Relaxed crystal structures

CoNi5Sn2 (Amm2), relaxed in r2SCAN:
{"group": "Amm2", "cell": {"a": 4.21, "b": 5.267, "c": 9.135}, "sites": [["Sn", "2a", 0, 0, 0.3333], ["Co", "2a", 0, 0, 0.8423], ["Ni", "4d", 0, 0.2395, 0.0802], ["Sn", "2b", 0.5, 0, 0.6644], ["Ni", "2b", 0.5, 0, 0.1591], ["Ni", "4e", 0.5, 0.237, 0.9193]]}

Ni3Sn (P63/mmc), relaxed in r2SCAN:
{"group": "P6_3/mmc", "cell": {"a": 5.246, "c": 4.207}, "sites": [["Ni", "6h", 0.8405, 0.681, 0.25], ["Sn", "2c", "1/3", "2/3", 0.25]]}

CoNi3Ga4 (Im-3m), relaxed in r2SCAN:
{"group": "Im-3m", "cell": {"a": 5.759}, "sites": [["Co", "2a", 0, 0, 0], ["Ni", "6b", 0, 0.5, 0.5], ["Ga", "8c", 0.25, 0.25, 0.25]]}

Co3Ni8IrSb12 (P-31m), relaxed in r2SCAN:
{"group": "P-31m", "cell": {"a": 6.814, "c": 10.284}, "sites": [["Ir", "1a", 0, 0, 0], ["Ni", "2c", "1/3", "2/3", 0], ["Ni", "2e", 0, 0, 0.257], ["Ni", "4h", "1/3", "2/3", 0.2512], ["Co", "1b", 0, 0, 0.5], ["Co", "2d", "1/3", "2/3", 0.5], ["Sb", "6k", 0.3391, 0, 0.1279], ["Sb", "6k", 0.6664, 0, 0.3801]]}

CoNi3Sb4 (Pmma), relaxed in r2SCAN:
{"group": "Pmma", "cell": {"a": 5.114, "b": 3.918, "c": 13.581}, "sites": [["Co", "2a", 0, 0, 0], ["Ni", "4j", 0, 0.5, 0.2491], ["Ni", "2c", 0, 0, 0.5], ["Sb", "2e", 0.25, 0, 0.1641], ["Sb", "2f", 0.25, 0.5, 0.4164], ["Sb", "2e", 0.25, 0, 0.6668], ["Sb", "2f", 0.25, 0.5, 0.9191]]}

CoNi3As4 (Pmma), relaxed in r2SCAN:
{"group": "Pmma", "cell": {"a": 5.009, "b": 3.583, "c": 12.421}, "sites": [["Co", "2a", 0, 0, 0], ["Ni", "4j", 0, 0.5, 0.248], ["Ni", "2c", 0, 0, 0.5], ["As", "2e", 0.25, 0, 0.1633], ["As", "2f", 0.25, 0.5, 0.4157], ["As", "2e", 0.25, 0, 0.6673], ["As", "2f", 0.25, 0.5, 0.9203]]}

CoNi4BiSb4 (Cmcm), relaxed in r2SCAN:
{"group": "Cmcm", "cell": {"a": 3.958, "b": 34.396, "c": 5.14}, "sites": [["Co", "4a", 0, 0, 0], ["Ni", "8f", 0, 0.195, 0.0027], ["Ni", "8f", 0, 0.4022, -0.0002], ["Sb", "4c", 0, 0.0649, 0.25], ["Bi", "4c", 0, 0.2669, 0.25], ["Sb", "4c", 0, 0.4683, 0.25], ["Sb", "4c", 0, 0.664, 0.25], ["Sb", "4c", 0, 0.8693, 0.25]]}

CoNi4Sb4Te (Cmcm), relaxed in r2SCAN:
{"group": "Cmcm", "cell": {"a": 3.956, "b": 34.197, "c": 5.149}, "sites": [["Co", "4a", 0, 0, 0], ["Ni", "8f", 0, 0.2005, 0.0001], ["Ni", "8f", 0, 0.3985, -0.0007], ["Sb", "4c", 0, 0.0684, 0.25], ["Sb", "4c", 0, 0.2667, 0.25], ["Te", "4c", 0, 0.4648, 0.25], ["Sb", "4c", 0, 0.6676, 0.25], ["Sb", "4c", 0, 0.8655, 0.25]]}

CoNi4Sb4Te (P3m1), relaxed in r2SCAN:
{"group": "P3m1", "cell": {"a": 3.979, "c": 25.96}, "sites": [["Te", "1b", "1/3", "2/3", 0], ["Co", "1a", 0, 0, 0.0479], ["Sb", "1c", "2/3", "1/3", 0.0923], ["Ni", "1a", 0, 0, 0.1453], ["Sb", "1b", "1/3", "2/3", 0.1919], ["Ni", "1a", 0, 0, 0.2415], ["Sb", "1c", "2/3", "1/3", 0.2887], ["Ni", "1a", 0, 0, 0.3393], ["Sb", "1b", "1/3", "2/3", 0.3915], ["Ni", "1c", "2/3", "1/3", 0.3942], ["Ni", "1a", 0, 0, 0.4461], ["Sb", "1c", "2/3", "1/3", 0.4965], ["Ni", "1a", 0, 0, 0.5441], ["Sb", "1b", "1/3", "2/3", 0.5945], ["Ni", "1a", 0, 0, 0.6418], ["Sb", "1c", "2/3", "1/3", 0.691], ["Ni", "1a", 0, 0, 0.7389], ["Sb", "1b", "1/3", "2/3", 0.7913], ["Co", "1a", 0, 0, 0.8359], ["Te", "1c", "2/3", "1/3", 0.8838]]}
